Relaxed structures from a DFT study of interstitial Cl at the Cd core of the 30° Shockley partial in CdTe (F-43m)

They can include metastable forms and reference structures, such as a clean host or a free molecule. Learned potentials proposed many of the starting structures, and made any amorphous part.

The defect in the dipole's cell (Cd288ClTe288, charge -1), relaxed in r2SCAN:
577
Lattice="24.8616 -22.7179 1.0841 23.4425 22.7179 -1.3517 0 0 18.5481" pbc="T T T"
Te 30.52 10.887 -0.551
Cd 17.084 11.762 -0.556
Cd 33.184 11.868 -0.648
Te 27.891 7.088 -0.467
Cd 22.487 8.002 -0.459
Cd 30.552 8.059 -0.536
Te 22.477 10.848 -0.49
Cd 25.154 11.806 -0.49
Te 17.12 14.622 -0.542
Te 25.171 14.645 -0.454
Cd 19.806 15.573 -0.457
Cd 27.848 15.617 -0.498
Cd 27.967 4.254 -0.371
Te 27.895 18.45 -0.407
Cd 22.557 19.382 -0.35
Te 19.862 18.421 -0.349
Cd 25.52 0.471 -0.157
Cd 17.45 0.375 -0.063
Te 20.358 -4.25 0.125
Cd 23.016 -3.31 0.051
Cd 31.099 -3.341 0.087
Te 36.633 -4.222 0.169
Cd 36.603 -7.096 0.305
Cd 15.047 -3.248 0.349
Te 17.767 -8.033 0.351
Cd 12.418 -7.074 0.624
Cd 39.333 -3.334 0.607
Te 9.739 -8.032 0.743
Te 12.401 -4.278 0.698
Cd 7.133 -3.274 0.859
Te 39.542 -0.496 0.909
Te 47.553 -0.49 0.89
Te 7.231 -0.442 0.972
Cd 44.888 0.458 1
Cd 4.595 0.506 1.101
Cd 37.064 0.757 1.327
Te 4.87 3.339 1.341
Cd 7.591 4.26 1.343
Cd 39.873 4.329 1.333
Te 37.155 3.568 1.387
Te 7.653 7.113 1.442
Te 39.914 7.153 1.421
Cd 10.371 7.986 1.548
Te 13.117 3.18 1.614
Cd 13.068 11.798 1.633
Te 15.76 7.037 1.725
Cd 34.561 8.105 1.665
Te 34.536 10.926 1.656
Cd 15.775 4.169 1.775
Te 31.91 7.105 1.772
Cd 18.44 7.974 1.809
Cd 26.531 8.031 1.848
Te 18.444 10.83 1.766
Te 26.504 10.867 1.825
Cd 21.122 11.783 1.825
Cd 29.175 11.834 1.772
Te 29.18 14.665 1.812
Te 34.688 -0.564 1.919
Te 21.267 3.301 1.922
Te 29.335 3.294 1.944
Cd 31.981 4.276 1.863
Te 23.86 7.081 1.864
Te 21.151 14.63 1.856
Cd 23.832 15.591 1.866
Cd 26.573 19.406 1.918
Cd 13.594 0.308 1.987
Cd 23.933 4.24 1.953
Te 23.888 18.431 1.958
Te 26.877 -0.486 2.17
Cd 21.509 0.473 2.16
Cd 29.535 0.465 2.156
Te 18.873 -0.486 2.251
Te 24.382 -4.256 2.374
Te 32.481 -4.281 2.417
Cd 35.173 -3.36 2.426
Cd 27.051 -3.319 2.358
Cd 24.37 -18.449 2.47
Te 24.461 -15.61 2.543
Cd 27.147 -14.66 2.509
Te 27.171 -11.817 2.526
Cd 29.858 -10.889 2.536
Te 21.782 -8.032 2.545
Te 29.844 -8.041 2.485
Cd 24.453 -7.09 2.482
Cd 32.532 -7.133 2.538
Cd 19.009 -3.31 2.451
Te 21.689 -19.423 2.557
Cd 19.15 -14.632 2.64
Te 35.245 -11.863 2.613
Cd 21.815 -10.861 2.576
Te 37.944 -8.048 2.646
Te 16.372 -4.288 2.633
Te 19.141 -11.809 2.676
Cd 16.421 -7.099 2.68
Cd 13.772 -10.856 2.862
Te 13.754 -8.043 2.923
Cd 40.639 -7.133 2.853
Te 40.688 -4.276 2.935
Cd 11.123 -3.276 3.043
Cd 43.39 -3.294 3.046
Cd 8.41 -7.071 3.065
Te 8.438 -4.252 3.157
Te 11.186 -0.47 3.33
Te 43.429 -0.456 3.257
Cd 8.576 0.54 3.272
Te 3.26 -0.47 3.41
Cd 40.651 0.459 3.447
Cd 0.61 0.481 3.469
Te 8.946 3.35 3.668
Te 41.096 3.288 3.656
Cl 37.599 1.035 3.809
Cd 38.571 8.094 3.754
Cd 11.717 4.181 3.862
Cd 36.034 4.232 3.937
Te 11.699 7.049 3.89
Te 35.925 7.097 3.929
Cd 14.396 7.957 4.039
Te 14.405 10.831 3.964
Cd 33.183 11.877 3.972
Te 17.21 3.281 4.136
Te 33.369 3.29 4.148
Te 19.816 7.068 4.14
Cd 30.555 8.053 4.089
Te 22.477 10.854 4.145
Te 30.523 10.884 4.08
Cd 17.091 11.764 4.078
Cd 25.153 11.809 4.143
Te 17.123 14.62 4.085
Cd 27.848 15.62 4.135
Cd 19.879 4.221 4.228
Cd 27.973 4.254 4.248
Te 27.892 7.089 4.163
Cd 22.491 8.01 4.176
Te 25.17 14.648 4.179
Cd 19.806 15.578 4.17
Te 27.893 18.453 4.224
Te 25.313 3.302 4.277
Te 19.865 18.426 4.261
Cd 22.559 19.388 4.281
Cd 33.613 0.469 4.352
Te 14.903 -0.504 4.498
Te 22.873 -0.48 4.487
Te 30.933 -0.488 4.464
Cd 25.522 0.472 4.473
Cd 17.523 0.471 4.571
Cd 28.399 -18.438 4.745
Te 28.426 -4.256 4.686
Cd 23.026 -3.31 4.689
Cd 31.103 -3.321 4.716
Te 25.705 -19.401 4.774
Te 28.487 -15.594 4.823
Cd 31.188 -14.666 4.849
Cd 25.825 -10.874 4.843
Te 25.808 -8.033 4.802
Cd 28.487 -7.099 4.797
Te 20.371 -4.262 4.768
Te 36.626 -4.174 4.806
Cd 20.334 -18.467 4.869
Te 20.45 -15.627 4.947
Cd 23.126 -14.662 4.864
Te 23.147 -11.822 4.89
Te 31.215 -11.813 4.857
Cd 33.917 -10.907 4.932
Te 33.923 -8.039 4.863
Cd 20.431 -7.088 4.867
Cd 36.6 -7.052 4.938
Cd 15.028 -3.282 4.949
Cd 17.797 -10.87 5.004
Te 17.77 -8.05 4.991
Te 15.12 -11.806 5.163
Cd 12.42 -7.085 5.257
Cd 39.356 -3.419 5.298
Te 9.737 -8.026 5.375
Te 12.395 -4.278 5.355
Cd 7.134 -3.28 5.485
Te 47.558 -0.486 5.503
Cd 44.887 0.453 5.531
Te 7.245 -0.446 5.594
Cd 4.607 0.508 5.731
Cd 12.493 0.305 5.828
Te 39.842 -0.656 5.953
Te 4.878 3.341 5.972
Cd 7.605 4.255 5.999
Cd 39.91 4.364 5.999
Te 7.657 7.109 6.087
Te 39.93 7.178 6.066
Te 13.031 3.172 6.18
Cd 10.379 7.965 6.231
Cd 34.565 8.101 6.213
Cd 37.421 0.69 6.343
Te 34.537 10.922 6.267
Cd 13.06 11.8 6.267
Te 37.25 3.51 6.412
Cd 15.741 4.076 6.43
Cd 31.994 4.265 6.44
Te 15.736 6.973 6.365
Te 31.917 7.097 6.393
Cd 18.406 7.949 6.447
Te 18.433 10.811 6.403
Cd 29.174 11.833 6.399
Te 29.176 14.663 6.444
Te 23.862 7.083 6.497
Cd 26.532 8.032 6.476
Te 26.503 10.869 6.458
Cd 21.11 11.774 6.459
Te 21.146 14.624 6.485
Cd 23.828 15.588 6.499
Te 21.274 3.301 6.56
Te 29.341 3.3 6.565
Cd 23.938 4.243 6.582
Te 23.89 18.43 6.588
Cd 26.575 19.409 6.552
Cd 29.545 0.47 6.749
Te 26.888 -0.481 6.797
Te 34.918 -0.474 6.769
Cd 21.518 0.471 6.791
Te 18.882 -0.48 6.881
Te 32.504 -4.253 7.047
Te 24.389 -4.25 7.014
Cd 27.059 -3.315 6.994
Cd 24.366 -18.449 7.087
Cd 27.148 -14.654 7.14
Te 29.856 -8.027 7.119
Cd 24.458 -7.084 7.118
Cd 18.993 -3.308 7.069
Cd 35.189 -3.315 7.089
Te 21.687 -19.428 7.161
Te 24.463 -15.609 7.173
Te 27.176 -11.81 7.16
Cd 21.822 -10.854 7.213
Cd 29.862 -10.876 7.169
Te 21.787 -8.025 7.186
Cd 32.545 -7.109 7.164
Cd 19.169 -14.622 7.275
Te 35.244 -11.878 7.262
Te 19.149 -11.8 7.317
Te 37.94 -8.049 7.273
Cd 16.421 -7.083 7.305
Te 16.359 -4.277 7.261
Cd 13.772 -10.853 7.488
Cd 40.656 -7.213 7.513
Te 13.756 -8.041 7.558
Te 40.727 -4.365 7.613
Cd 8.404 -7.071 7.701
Cd 43.415 -3.376 7.692
Cd 11.082 -3.215 7.671
Te 8.422 -4.255 7.793
Cd 8.642 0.435 7.907
Te 3.262 -0.466 8.035
Te 43.749 -0.543 7.954
Cd 0.607 0.486 8.089
Te 11.231 -0.482 8.157
Cd 41.185 0.53 8.155
Te 8.928 3.289 8.314
Te 41.215 3.346 8.307
Cd 38.591 8.126 8.386
Cd 11.701 4.038 8.521
Te 11.707 6.954 8.543
Cd 35.848 4.494 8.639
Te 35.887 7.28 8.585
Te 14.398 10.818 8.594
Cd 33.183 11.867 8.587
Cd 14.377 7.944 8.662
Cd 30.554 8.055 8.704
Te 30.521 10.884 8.709
Cd 17.09 11.732 8.726
Te 17.195 3.23 8.779
Te 33.293 3.335 8.81
Te 19.809 7.056 8.77
Te 27.891 7.092 8.793
Cd 22.483 8.005 8.805
Te 22.474 10.85 8.777
Cd 25.15 11.809 8.775
Te 17.137 14.588 8.751
Te 25.168 14.648 8.812
Cd 19.821 15.546 8.818
Cd 27.846 15.62 8.767
Te 25.311 3.305 8.908
Cd 19.847 4.205 8.852
Cd 27.969 4.259 8.864
Te 19.892 18.394 8.921
Te 27.892 18.453 8.86
Cd 22.581 19.369 8.927
Te 14.859 -0.558 8.961
Cd 33.504 0.517 9.031
Te 22.872 -0.475 9.124
Te 30.882 -0.494 9.097
Cd 25.524 0.475 9.098
Cd 17.443 0.374 9.205
Te 28.433 -4.252 9.323
Cd 23.019 -3.306 9.323
Cd 31.115 -3.33 9.349
Te 25.7 -19.396 9.398
Cd 28.397 -18.439 9.372
Te 25.816 -8.025 9.438
Cd 28.495 -7.095 9.432
Te 20.361 -4.247 9.398
Te 36.632 -4.192 9.446
Cd 20.451 -18.429 9.508
Te 28.484 -15.593 9.456
Cd 31.18 -14.659 9.481
Cd 23.158 -14.643 9.502
Te 23.161 -11.808 9.527
Te 31.213 -11.805 9.492
Cd 25.839 -10.864 9.48
Te 33.92 -8.024 9.497
Cd 20.432 -7.072 9.504
Te 20.481 -15.599 9.587
Cd 33.911 -10.888 9.562
Cd 17.804 -10.849 9.639
Te 17.769 -8.03 9.624
Cd 36.608 -7.074 9.577
Cd 15.043 -3.248 9.619
Te 15.125 -11.775 9.801
Cd 12.416 -7.075 9.891
Cd 39.347 -3.392 9.894
Te 9.737 -8.033 10.003
Te 12.398 -4.278 9.968
Cd 7.129 -3.27 10.125
Te 47.661 -0.508 10.178
Te 7.23 -0.438 10.241
Te 39.619 -0.521 10.316
Cd 45.034 0.476 10.282
Cd 4.593 0.51 10.365
Te 4.866 3.343 10.607
Cd 7.59 4.261 10.614
Cd 39.971 4.389 10.629
Te 7.653 7.115 10.714
Te 39.927 7.193 10.7
Cd 37.245 0.784 10.826
Cd 10.371 7.988 10.822
Te 13.115 3.18 10.887
Te 37.263 3.535 10.911
Cd 34.515 8.173 10.905
Te 34.522 10.979 10.92
Cd 13.07 11.796 10.903
Cd 15.775 4.167 11.049
Te 15.76 7.034 10.998
Te 31.887 7.129 11.039
Cd 29.171 11.84 11.027
Cd 31.921 4.304 11.096
Te 23.853 7.085 11.13
Cd 18.443 7.963 11.088
Cd 26.522 8.037 11.104
Te 18.449 10.818 11.051
Te 26.5 10.873 11.091
Cd 21.128 11.769 11.102
Te 21.162 14.616 11.136
Te 29.177 14.671 11.078
Cd 23.843 15.58 11.144
Te 21.259 3.303 11.188
Te 29.295 3.303 11.205
Cd 23.923 4.245 11.207
Te 23.903 18.42 11.239
Cd 26.585 19.403 11.195
Cd 13.593 0.308 11.261
Te 26.87 -0.484 11.43
Te 34.868 -0.491 11.388
Cd 21.5 0.475 11.42
Cd 29.519 0.477 11.391
Te 18.866 -0.485 11.519
Te 24.386 -4.251 11.646
Cd 27.056 -3.317 11.628
Cd 24.416 -18.436 11.739
Te 32.505 -4.25 11.69
Cd 35.2 -3.352 11.73
Cd 19.008 -3.308 11.722
Te 21.737 -19.409 11.825
Te 24.479 -15.598 11.816
Cd 27.164 -14.648 11.782
Te 27.183 -11.805 11.799
Cd 21.824 -10.852 11.848
Cd 29.869 -10.873 11.809
Te 21.787 -8.024 11.818
Te 29.859 -8.024 11.759
Cd 24.459 -7.085 11.754
Cd 32.548 -7.11 11.808
Cd 19.175 -14.615 11.91
Te 35.246 -11.86 11.886
Te 19.149 -11.795 11.95
Te 37.948 -8.048 11.913
Te 16.371 -4.282 11.904
Cd 16.422 -7.092 11.951
Cd 13.773 -10.842 12.129
Cd 40.648 -7.158 12.134
Te 13.754 -8.031 12.194
Te 40.709 -4.295 12.222
Cd 8.406 -7.063 12.322
Cd 43.421 -3.364 12.318
Cd 11.121 -3.273 12.314
Te 8.435 -4.245 12.424
Te 43.613 -0.515 12.544
Cd 8.573 0.54 12.545
Te 11.185 -0.468 12.604
Cd 40.997 0.517 12.621
Te 3.301 -0.475 12.695
Cd 0.664 0.49 12.773
Te 41.196 3.327 12.934
Te 8.944 3.351 12.941
Cd 38.582 8.124 13.029
Cd 11.715 4.181 13.135
Cd 35.839 4.435 13.207
Te 11.699 7.049 13.163
Te 35.888 7.235 13.197
Te 14.407 10.829 13.235
Cd 33.16 11.918 13.234
Cd 14.397 7.955 13.312
Cd 30.522 8.081 13.349
Te 30.509 10.906 13.348
Te 17.211 3.283 13.411
Te 33.266 3.34 13.425
Te 19.82 7.065 13.42
Te 27.869 7.101 13.43
Te 22.482 10.85 13.426
Cd 17.092 11.76 13.36
Cd 25.159 11.804 13.421
Te 17.129 14.618 13.37
Cd 27.855 15.616 13.412
Te 25.281 3.303 13.542
Cd 19.882 4.218 13.505
Cd 27.928 4.27 13.504
Cd 22.496 8.006 13.454
Te 25.177 14.643 13.46
Cd 19.819 15.557 13.452
Te 27.899 18.449 13.505
Te 19.886 18.406 13.55
Cd 22.578 19.375 13.563
Te 30.864 -0.495 13.727
Cd 25.493 0.475 13.721
Cd 33.479 0.531 13.676
Te 14.902 -0.499 13.771
Te 22.851 -0.484 13.751
Cd 17.525 0.472 13.846
Cd 28.418 -18.434 14.023
Te 20.368 -4.261 14.04
Te 28.426 -4.254 13.96
Cd 23.023 -3.312 13.96
Cd 31.106 -3.331 13.991
Te 25.724 -19.393 14.056
Cd 20.438 -18.431 14.147
Te 28.495 -15.59 14.099
Cd 31.194 -14.663 14.123
Cd 23.152 -14.646 14.139
Te 31.217 -11.809 14.131
Cd 25.835 -10.867 14.117
Te 25.812 -8.027 14.076
Te 33.919 -8.037 14.137
Cd 20.433 -7.085 14.14
Cd 28.491 -7.097 14.07
Te 36.626 -4.201 14.091
Te 20.472 -15.6 14.224
Te 23.156 -11.81 14.164
Cd 33.918 -10.906 14.206
Cd 36.604 -7.083 14.216
Cd 15.029 -3.277 14.222
Cd 17.802 -10.859 14.277
Te 17.771 -8.042 14.264
Te 15.119 -11.78 14.437
Cd 12.422 -7.075 14.531
Cd 39.336 -3.377 14.535
Te 9.729 -7.992 14.644
Te 12.395 -4.269 14.629
Cd 7.139 -3.283 14.762
Te 47.602 -0.499 14.794
Te 39.591 -0.508 14.898
Te 7.257 -0.448 14.877
Cd 44.957 0.472 14.868
Cd 4.622 0.508 15.027
Cd 12.492 0.307 15.102
Te 4.883 3.341 15.256
Cd 7.61 4.255 15.276
Cd 39.956 4.379 15.267
Te 39.921 7.185 15.334
Te 7.66 7.109 15.362
Cd 37.224 0.782 15.488
Te 13.032 3.174 15.454
Te 37.241 3.536 15.494
Cd 10.382 7.965 15.505
Cd 34.499 8.195 15.488
Te 34.517 10.997 15.539
Cd 13.066 11.794 15.541
Te 15.738 6.974 15.64
Cd 15.744 4.077 15.706
Cd 31.887 4.319 15.718
Te 31.877 7.142 15.662
Cd 18.409 7.95 15.726
Te 18.435 10.813 15.683
Te 26.505 10.867 15.739
Cd 21.114 11.771 15.741
Cd 29.175 11.835 15.684
Te 29.179 14.664 15.725
Te 21.274 3.299 15.84
Te 29.267 3.306 15.829
Te 23.863 7.08 15.778
Cd 26.532 8.031 15.764
Te 21.149 14.622 15.775
Cd 23.832 15.584 15.78
Cd 26.579 19.404 15.833
Cd 23.938 4.241 15.868
Te 23.893 18.426 15.878
Te 34.844 -0.502 16.002
Cd 29.453 0.479 15.996
Te 26.82 -0.495 16.055
Cd 21.52 0.469 16.068
Te 18.882 -0.478 16.156
Te 24.379 -4.258 16.287
Te 32.494 -4.253 16.327
Cd 18.994 -3.306 16.344
Cd 27.048 -3.325 16.269
Cd 24.401 -18.441 16.378
Cd 27.156 -14.652 16.418
Te 27.177 -11.808 16.436
Cd 29.864 -10.877 16.445
Te 29.854 -8.028 16.395
Cd 24.452 -7.091 16.392
Cd 32.542 -7.113 16.443
Cd 35.19 -3.364 16.379
Te 21.721 -19.416 16.458
Te 24.471 -15.603 16.453
Te 35.247 -11.877 16.535
Cd 21.82 -10.857 16.488
Te 37.947 -8.055 16.549
Te 21.782 -8.029 16.459
Te 16.359 -4.272 16.535
Cd 19.168 -14.621 16.554
Te 19.145 -11.8 16.59
Cd 16.423 -7.077 16.581
Cd 13.774 -10.839 16.769
Te 13.757 -8.028 16.834
Cd 40.644 -7.155 16.767
Te 40.701 -4.296 16.849
Cd 11.086 -3.213 16.949
Cd 8.406 -7.069 16.989
Cd 43.411 -3.364 16.953
Te 8.426 -4.253 17.074
Te 43.617 -0.521 17.168
Cd 8.65 0.434 17.191
Cd 41 0.486 17.23
Te 3.261 -0.47 17.323
Te 11.24 -0.48 17.436
Cd 0.606 0.482 17.401
Te 8.931 3.289 17.592
Te 41.182 3.306 17.559
Cd 35.77 4.547 17.727
Cd 38.587 8.119 17.673
Cd 11.704 4.04 17.796
Te 11.709 6.956 17.818
Te 35.863 7.322 17.799
Cd 14.379 7.947 17.937
Te 14.4 10.822 17.872
Te 33.237 3.356 18.022
Te 19.813 7.056 18.048
Te 17.198 3.23 18.055
Cd 19.852 4.204 18.134
Te 14.866 -0.557 18.24
Cd 33.342 0.54 18.211
Te 25.309 3.3 18.196
Te 30.761 -0.516 18.33
Te 22.868 -0.479 18.405
Te 28.416 -4.266 18.597
Te 25.703 -19.4 18.696
Cd 28.399 -18.442 18.657
Te 28.482 -15.596 18.735
Te 25.805 -8.036 18.713
Cd 28.483 -7.107 18.708
Cd 20.414 -18.445 18.785
Cd 23.142 -14.653 18.777
Cd 31.179 -14.664 18.756
Te 23.151 -11.818 18.802
Te 31.21 -11.812 18.767
Cd 25.83 -10.875 18.755
Cd 33.908 -10.898 18.835
Te 33.913 -8.036 18.772
Cd 20.43 -7.075 18.779
Te 20.464 -15.612 18.862
Cd 17.801 -10.851 18.916
Te 15.123 -11.78 19.073
